Relaxed structures: amorphous Hf44Ta33Y23 oxide

A learned potential made each cell by melting and quenching, and DFT then relaxed it at 0 K.

A cell of the glass, with its volume free (Hf14O66Ta11Y7), relaxed in r2SCAN+rVV10:
98
Lattice="10.7422 0 0 0 10.7422 0 0 0 10.7422" pbc="T T T"
Hf 9.982 4.684 0.001
Ta 2.522 2.386 0.201
O 3.924 1.176 0.485
O 9.638 7.597 0.53
O 5.511 5.616 0.634
O 2.436 6.509 0.638
Y 7.543 1.668 0.738
Hf 2.082 8.478 0.734
O 3.388 3.971 1.009
Ta 4.866 10.016 1.031
Y 7.251 7.082 1.141
O 0.508 9.873 1.164
O 5.542 8.443 1.59
O 1.346 1.796 1.732
O 0.387 4.637 1.729
O 8.515 5.195 1.668
O 3.09 9.891 2.036
Ta 4.948 4.648 2.148
O 8.107 8.974 2.109
O 5.888 0.541 2.22
O 9.18 2.503 2.31
O 6.433 3.061 2.264
Ta 9.859 8.605 2.31
O 1.187 7.851 2.48
Hf 1.866 5.936 2.586
Hf 1.411 0.014 2.863
Ta 0.182 3.053 2.895
O 3.797 5.867 2.957
Hf 7.989 4.184 3.241
O 4.224 3.164 3.44
O 6.287 5.362 3.415
O 9.666 7.162 3.536
O 10.371 10.07 3.554
Ta 5.558 1.711 3.668
O 1.702 4.131 3.697
O 0.94 1.662 4.174
O 9.875 3.963 4.202
O 3.856 1.109 4.509
O 6.656 2.896 4.747
O 1.851 6.708 4.653
O 2.11 9.991 4.651
O 6.469 0.323 4.828
O 7.675 8.377 4.842
Hf 2.682 2.856 4.918
O 8.137 5.245 5.21
Hf 9.068 7.063 5.468
Ta 1.622 8.373 5.54
O 4.54 9.379 5.597
O 9.148 2.066 5.744
O 3.558 4.435 5.825
Y 5.831 4.989 5.793
Y 10.313 0.237 5.935
O 10.548 8.561 5.86
Ta 6.443 9.266 5.865
O 0.882 3.516 6.204
Ta 9.507 3.97 6.247
O 10.485 5.751 6.231
Ta 3.545 0.176 6.324
O 5.928 7.126 6.285
Hf 7.211 1.61 6.405
Hf 1.808 5.4 6.428
O 2.471 1.736 6.697
O 8.051 10.444 6.693
O 5.142 1.413 6.786
O 7.566 3.646 6.977
O 1.991 9.78 7.005
O 2.294 7.353 7.051
O 8.374 7.018 7.518
O 10.704 1.105 7.835
O 6.257 9.139 7.781
O 9.908 3.745 8.08
O 4.011 10.424 8.146
Hf 1.154 2.767 8.245
O 2.063 4.849 8.246
O 5.846 5.07 8.238
Hf 6.284 7.068 8.271
O 7.242 1.463 8.449
Hf 3.043 8.703 8.529
O 9.519 9.141 8.646
O 4.345 7.189 8.847
Hf 7.448 3.826 9.034
Hf 7.699 10.169 8.961
Y 4.954 1.479 9.083
O 3.368 3.034 9.27
Ta 9.291 7.328 9.282
O 10.654 6.084 9.396
O 1.796 1.166 9.614
O 1.358 8.691 9.598
Y 0.088 10.596 9.713
Y 3.721 5.233 9.773
O 8.146 5.66 9.797
O 7.386 8.104 9.812
O 6.133 2.982 10.215
O 0.843 3.432 10.232
O 8.81 0.226 10.421
O 8.78 3.147 10.411
O 3.723 9.165 10.436
O 6.116 10.647 10.351

A cell of the glass, with its volume free (Hf14O65Ta10Y8), relaxed in r2SCAN+rVV10:
97
Lattice="10.6771 0 0 0 10.6771 0 0 0 10.6771" pbc="T T T"
O 0.403 7.81 0.284
O 2.838 9.442 0.484
Hf 10.03 5.863 0.558
O 2.254 3.635 0.701
O 2.934 6.463 0.728
O 9.352 0.099 1
O 6.711 9.165 1.105
Y 6.919 0.684 1.18
O 4.592 4.07 1.447
Hf 0.619 2.666 1.547
Ta 3.292 0.249 1.647
Hf 6.525 5.1 1.627
O 9.899 4.084 1.687
Hf 1.913 8.02 1.684
O 7.328 3.029 1.792
O 8.329 6.149 1.987
O 4.875 1.133 2.147
O 1.821 1.171 2.201
Hf 2.784 5.066 2.227
O 0.551 6.312 2.237
O 5.514 6.525 2.57
O 0.828 9.368 2.689
O 9.85 1.899 2.918
Y 7.129 8.143 2.892
O 3.227 9.553 3.044
Hf 9.738 10.436 2.983
Ta 8.638 3.396 3.163
O 1.39 3.868 3.166
O 2.766 6.945 3.188
O 9.237 8.464 3.15
O 7.744 0.031 3.429
O 6.753 4.462 3.652
Y 5.061 2.848 3.791
Hf 9.93 6.672 3.84
O 3.773 4.769 3.962
O 9.392 4.739 4.288
Hf 4.413 6.755 4.331
O 5.557 8.416 4.357
O 0.504 0.283 4.516
Ta 1.771 9.526 4.499
O 2.989 2.422 4.661
O 7.952 2.573 4.814
O 0.599 7.907 4.78
O 5.417 0.869 4.968
O 8.208 6.914 5.042
Ta 1.64 3.772 5.104
O 3.035 0.054 5.367
Hf 7.449 0.738 5.504
O 1.102 5.566 5.548
O 3.213 8.154 5.532
Y 7.429 4.849 5.738
Hf 4.804 9.722 5.659
O 0.35 2.705 5.903
O 5.114 3.333 6.009
O 5.263 5.914 6.003
O 9.165 10.462 5.983
O 6.661 9.685 6.4
Hf 3.598 1.743 6.52
O 1.196 9.491 6.541
Hf 0.294 0.693 6.57
Hf 1.499 7.335 6.586
Y 8.385 8.424 6.628
O 2.721 3.711 6.808
O 6.989 1.61 7.293
Ta 4.452 4.663 7.258
O 3.034 6.126 7.378
O 4.547 0.134 7.528
O 8.846 4.876 7.483
O 10.248 7.444 7.466
O 2 1.165 7.628
O 6.265 4.625 8.043
O 9.854 1.541 8.063
O 7.183 7.24 8.072
O 4.418 2.534 8.408
Y 10.401 3.737 8.564
O 1.666 8.015 8.618
Ta 5.947 1.267 8.789
Ta 7.691 5.591 8.923
O 8.912 9.5 8.872
Y 2.861 10.055 8.983
Ta 10.395 8.278 9.208
O 3.862 4.713 9.317
O 4.159 7.959 9.254
Hf 2.795 6.499 9.422
O 0.529 10.129 9.468
O 0.77 5.435 9.679
Ta 9.614 0.605 9.766
O 7.756 1.099 9.78
O 5.52 10.427 9.824
O 8.975 7.034 9.881
Y 6.193 8.301 9.857
O 8.879 4.502 10.036
O 10.631 2.186 10.379
O 5.756 2.416 10.446
Ta 3.965 3.103 10.427
O 3.239 1.291 10.521
O 6.476 5.98 10.46

A cell of the glass, with its volume free (Hf15O68Ta11Y7), relaxed in r2SCAN+rVV10:
101
Lattice="10.9315 0 0 0 10.9315 0 0 0 10.9315" pbc="T T T"
O 6.722 8.272 0.038
O 0.783 9.755 -0.001
Hf 5.105 1.646 0.34
O 3.205 6.443 0.322
O 3.284 0.564 0.412
Hf 7.261 10.176 0.375
O 2.656 3.897 0.619
Hf 4.733 8.044 0.563
Ta 8.864 2.263 0.724
Hf 1.424 5.503 0.658
O 5.118 3.662 0.99
O 7.028 1.528 1.086
O 5.742 6.162 1.073
O 5.378 10.072 1.28
Y 10.572 8.851 1.601
O 0.014 4.709 1.843
O 1.059 7.189 1.807
O 8.49 9.638 1.802
O 9.673 1.503 2.115
O 8.359 3.819 2.105
O 4.281 1.755 2.293
Ta 3.643 3.605 2.311
O 3.651 8.322 2.391
O 1.304 10.176 2.537
O 8.692 6.661 2.579
Y 3.536 10.644 2.717
O 2.506 5.27 2.754
Ta 9.607 5.086 3.061
Y 6.568 5.701 3.052
Ta 2.443 7.104 3.223
O 4.856 4.421 3.607
Y 7.981 9.038 3.816
O 10.162 9.004 3.815
O 2.766 2.879 3.923
O 6.241 7.667 3.949
Y 8.383 2.113 4.031
Ta 0.511 10.339 4.277
O 10.099 3.566 4.391
O 7.554 0.145 4.528
O 7.994 4.839 4.478
O 1.371 7.893 4.482
O 10.485 0.956 4.571
O 4.972 10.007 4.579
O 3.777 6.814 4.726
O 2.312 0.042 4.756
O 6.062 2.333 4.757
O 10.338 5.957 4.834
Y 0.988 2.557 5.209
Hf 4.337 3.292 5.265
Ta 4.911 8.189 5.301
Hf 5.944 0.569 5.683
O 8.76 8.111 5.764
Hf 10.835 7.661 6.029
Ta 9.213 4.655 6.053
O 0.571 9.65 6.121
O 3.996 1.443 6.212
O 8.318 2.938 6.356
O 2.544 3.853 6.416
O 6.021 7.726 6.717
O 3.681 8.992 6.678
Hf 2.33 10.576 6.822
O 10.769 3.638 6.983
O 1.348 1.432 7.063
O 5.054 3.814 7.108
O 7.679 5.165 7.113
O 1.576 6.884 7.05
O 6.968 10.343 7.086
O 6.383 1.68 7.435
O 10.157 5.951 7.408
Hf 7.789 8.513 7.415
Hf 1.357 5.005 7.74
Ta 6.854 3.6 7.81
O 9.557 0.585 8.005
Hf 3.262 2.483 8.015
O 10.021 8.396 7.961
Y 3.249 7.611 8.423
O 1.588 9.441 8.455
O 3.251 0.5 8.558
Ta 7.632 0.658 8.592
Hf 10.77 2.215 8.629
O 3.148 5.301 8.694
O 7.927 7.043 8.737
O 1.595 3.249 8.895
O 7.975 2.574 9.076
O 8.119 9.696 9.184
Ta 9.832 6.727 9.289
Hf 10.336 9.975 9.302
O 0.713 0.716 9.547
O 6.305 4.617 9.457
O 5.065 6.868 9.64
O 4.39 2.783 9.656
O 0.649 5.879 9.689
O 6.177 0.45 9.862
Ta 2.308 10.529 10.068
O 3.523 8.998 10.192
Hf 4.345 4.895 10.296
O 10.165 2.927 10.432
Hf 7.011 6.33 10.366
O 8.879 0.515 10.546
O 8.921 5.639 10.523
O 9.912 8.198 10.467

A cell of the glass, with its volume free (Hf14O66Ta11Y7), relaxed in r2SCAN+rVV10:
98
Lattice="10.645 0 0 0 10.645 0 0 0 10.645" pbc="T T T"
O 10.411 4.229 0.021
O 4.871 4.409 0.247
O 9.283 0.337 0.497
O 7.184 8.228 0.514
O 4.674 7.739 0.593
O 10.048 8.044 0.733
Ta 0.104 6.027 1.149
O 7.131 3.802 1.254
O 8.796 6.019 1.266
Hf 5.6 9.287 1.507
O 7.096 0.213 1.625
O 10.537 2.04 1.706
O 2.461 8.21 1.78
O 3.401 2.809 1.907
O 1.869 5.337 1.858
Ta 5.193 4.255 2.047
Hf 8.406 7.841 2.18
O 2.373 0.394 2.376
Hf 9.041 0.783 2.602
Hf 1.03 9.49 2.576
O 6.377 5.628 2.724
O 9.505 9.403 2.738
Hf 8.233 4.633 2.76
O 10.265 4.794 2.82
O 0.479 7.201 2.836
Y 1.25 3.3 2.869
O 5.522 2.612 3.016
O 4.752 10.358 2.983
Ta 2.669 6.752 3.131
O 6.607 8.525 3.057
O 8.342 2.581 3.162
O 3.97 5.294 3.172
Ta 3.753 1.421 3.289
O 8.577 6.603 3.798
O 0.032 0.473 3.861
O 4.039 7.777 4.064
O 7.568 0.423 4.311
O 2.487 2.173 4.427
O 1.594 9.21 4.429
Hf 6.911 2.37 4.61
Hf 10.432 6.046 4.619
Hf 5.977 9.893 4.65
Y 5.88 6.503 4.738
O 7.802 4.389 4.766
O 1.823 6.446 4.808
O 0.448 3.98 4.947
O 5.05 1.218 4.981
O 10.109 8.112 5.37
O 6.927 8.411 5.55
Ta 0.034 10.031 5.516
O 5.723 3.77 5.687
Y 2.835 8.184 6.097
O 10.437 1.292 6.249
Ta 1.137 2.855 6.339
O 2.775 4.035 6.326
O 4.619 9.613 6.272
O 8.025 2.461 6.402
O 4.306 6.419 6.351
O 9.581 5.894 6.452
Hf 8.516 7.754 6.647
O 8.984 9.888 6.564
O 7.048 6.22 6.707
Ta 7.401 4.369 6.779
Y 4.404 2.428 6.906
O 1.262 9.691 6.927
O 2.324 1.484 6.985
O 6.42 0.652 7.488
Hf 8.743 0.968 7.559
Ta 3.378 5.409 7.624
O 1.876 6.499 7.715
O 0.417 3.482 7.908
O 6.037 3.761 8.09
Ta 5.173 10.003 8.084
O 6.266 8.382 8.318
O 8.464 4.403 8.401
Y 10.399 5.533 8.523
O 9.438 7.78 8.489
O 3.369 9.132 8.47
Hf 1.973 0.179 8.562
O 4.02 0.897 8.682
O 3.469 3.805 8.674
O 10.441 0.592 8.771
O 4.322 6.462 9.076
O 8.099 10.182 9.063
O 8.398 2.131 9.534
Hf 7.052 3.819 9.848
Ta 5.964 7.267 9.82
Hf 9.871 9.278 9.797
O 7.038 5.843 9.873
O 1.731 1.677 10.041
O 1.23 9.446 9.96
Y 2.681 7.755 10.116
O 1.001 6.418 10.176
O 5.627 10.132 10.209
O 5.991 2.039 10.287
Y 3.756 2.516 10.294
Ta 7.278 0.63 10.419
Hf 10.457 2.183 10.353

A cell of the glass, with its volume free (Hf14O65Ta10Y8), relaxed in r2SCAN+rVV10:
97
Lattice="10.6351 0 0 0 10.6351 0 0 0 10.6351" pbc="T T T"
O 7.148 0.538 0.224
O 7.824 8.443 0.342
O 4.803 3.176 0.443
O 2.61 1.54 0.484
O 8.379 5.491 0.459
O 9.787 0.59 0.807
O 3.236 6.074 0.79
Y 1.242 7.198 0.837
O 0.577 5.181 1.07
O 3.146 8.438 1.114
Ta 6.693 9.554 1.229
O 5.36 5.322 1.612
O 9.831 3.303 1.729
Hf 0.743 1.855 1.802
O 5.357 0.982 1.909
Ta 7.368 5.467 2.021
Ta 4.567 7.169 1.976
Y 8.174 1.688 2.083
O 7.136 3.595 2.057
Y 3.379 10.459 2.222
O 1.173 10.555 2.246
O 6.574 7.224 2.389
O 5.126 9.082 2.464
Y 4.99 3.094 2.633
O 7.611 10.189 2.751
O 1.256 6.594 2.971
Hf 0.065 4.849 3.091
O 8.879 5.897 3.091
O 1.24 3.155 3.384
O 9.985 1.259 3.456
O 3.411 1.576 3.534
O 3.846 6.943 3.688
O 3.64 4.182 3.98
O 6.251 5.031 4.129
Hf 0.408 10.217 4.076
O 6.915 2.083 4.159
O 10.349 8.425 4.279
O 2.235 9.322 4.286
O 9.358 3.675 4.357
Y 6.137 0.067 4.466
Hf 1.571 7.429 4.746
Y 8.627 7.268 4.867
Hf 2.663 2.736 5.006
Hf 7.462 3.794 5.109
Hf 4.496 5.635 5.102
O 0.03 5.985 5.068
O 1.316 1.018 5.309
Hf 10.192 2.13 5.369
O 7.275 8.866 5.466
O 4.574 9.465 5.481
O 9.46 0.16 5.828
O 4.415 1.501 5.887
O 0.879 3.618 6.03
O 2.748 6.319 5.988
O 8.225 5.497 6.102
O 5.573 6.825 6.39
O 3.851 4.14 6.473
Y 2.836 10.384 6.54
O 6.282 3.415 6.721
Hf 10.067 4.936 6.713
O 6.567 0.057 6.774
O 8.935 3.052 6.75
Ta 5.709 8.638 6.768
O 1.363 8.761 6.761
O 9.323 8.05 7.075
Ta 8.326 9.994 7.197
O 2.572 2.197 7.264
Ta 4.621 2.514 7.474
Hf 2.511 5.195 7.726
O 0.73 6.279 7.651
O 4.203 9.028 8.035
O 8.39 1 8.232
Ta 0.27 8.125 8.25
O 7.066 8.645 8.186
Hf 7.596 3.451 8.38
O 0.836 0.942 8.602
O 9.106 4.954 8.612
O 3.605 6.402 8.844
O 9.757 9.726 8.83
O 3.847 1.141 8.869
O 6.038 2.232 8.863
O 3.634 3.766 8.922
O 1.157 4.047 8.899
O 6.452 5.005 9.192
Ta 2.111 2.248 9.269
Y 7.93 6.927 9.391
O 1.897 8.43 9.481
Ta 9.772 0.961 9.618
O 10.23 7.181 9.829
Ta 3.84 8.292 9.778
O 8.721 2.706 9.934
Hf 4.694 5.059 10.248
O 0.462 2.428 10.442
Hf 10.066 4.288 10.376
Hf 5.214 1.286 10.47
O 5.333 7.268 10.505
O 4.877 9.839 10.536

A cell of the glass, with its volume free (Hf14O66Ta11Y7), relaxed in r2SCAN+rVV10:
98
Lattice="10.6348 0 0 0 10.6348 0 0 0 10.6348" pbc="T T T"
Y 4.811 1.27 0.037
O 10.099 2.365 0.075
O 7.303 7.56 0.125
O 2.289 1.824 0.249
O 1.119 10.32 0.29
O 9.77 5.112 0.546
O 4.693 7.945 0.516
Y 9.786 9.514 0.479
O 6.395 10.482 0.629
O 4.771 3.319 0.746
O 10.111 7.442 1.09
O 3.595 10.283 1.137
O 7.573 3.184 1.161
Y 2.794 3.943 1.157
O 6.032 5.637 1.733
O 8.867 0.326 1.89
Ta 1.903 0.535 1.901
Hf 9.298 2.547 2.011
O 2.561 7.896 2.144
Hf 5.968 3.609 2.329
Ta 4.237 8.78 2.314
O 5.62 1.544 2.504
Ta 9.909 5.986 2.473
O 0.403 1.647 2.637
O 2.959 2.047 2.637
O 6.166 8.717 2.588
Hf 6.972 10.603 2.622
O 1.34 4.88 2.7
O 0.668 9.805 2.723
O 9.513 4.242 3.035
O 4.003 4.574 3.261
O 8.393 6.795 3.317
O 3.06 10.208 3.466
O 8.325 1.838 3.742
O 0.18 7.021 3.791
Hf 9.943 0.237 3.915
Y 6.195 6.544 3.89
O 6.936 4.414 3.957
Hf 1.705 8.411 4.039
Hf 4.188 1.325 4.11
O 4.287 7.938 4.082
O 8.238 9.745 4.157
Ta 2.382 4.779 4.259
O 5.814 10.624 4.452
O 5.439 2.663 4.971
O 2.532 6.496 4.96
O 10.618 9.229 4.962
Hf 9.046 7.869 5.065
O 2.682 3.091 5.247
Hf 7.525 3.019 5.314
O 6.977 8.026 5.418
O 0.145 1.155 5.459
O 0.841 4.68 5.714
O 2.312 8.908 5.916
Ta 6.766 9.838 5.94
O 3.831 1.071 6.049
O 5.301 6.133 6.033
O 9.276 3.63 6.122
O 8.269 6.027 6.166
Hf 3.853 7.561 6.215
O 7.649 1.1 6.261
Hf 0.812 2.705 6.363
O 10.421 7.164 6.44
O 4.897 9.236 6.526
O 8.72 9.42 6.728
Hf 4.513 2.924 6.828
Ta 10.018 5.345 6.909
O 6.425 3.826 7.004
Y 0.417 9.289 7.216
O 3.495 4.517 7.504
Hf 6.69 5.823 7.461
Hf 3.781 10.59 7.685
O 1.993 1.91 7.807
O 6.569 10.199 7.884
Ta 8.396 0.519 8.083
O 3.12 7.252 8.121
O 10.522 3.38 8.191
O 0.8 5.796 8.276
O 10.3 0.701 8.385
O 4.61 1.735 8.44
O 2.114 9.891 8.421
O 9.007 5.702 8.63
O 5.93 7.32 8.625
Ta 2.695 5.521 8.872
O 7.688 1.946 8.961
O 10.493 8.282 9.264
Ta 0.937 2.178 9.427
O 4.511 9.865 9.417
O 6.61 4.986 9.463
O 8.315 9.887 9.548
Hf 6.408 9.118 9.717
Y 8.466 3.763 9.758
O 1.844 3.918 9.763
Ta 10.459 6.52 9.93
O 4.007 5.553 10.241
Y 2.639 8.701 10.173
O 1.669 6.551 10.426
Ta 5.865 6.321 10.619
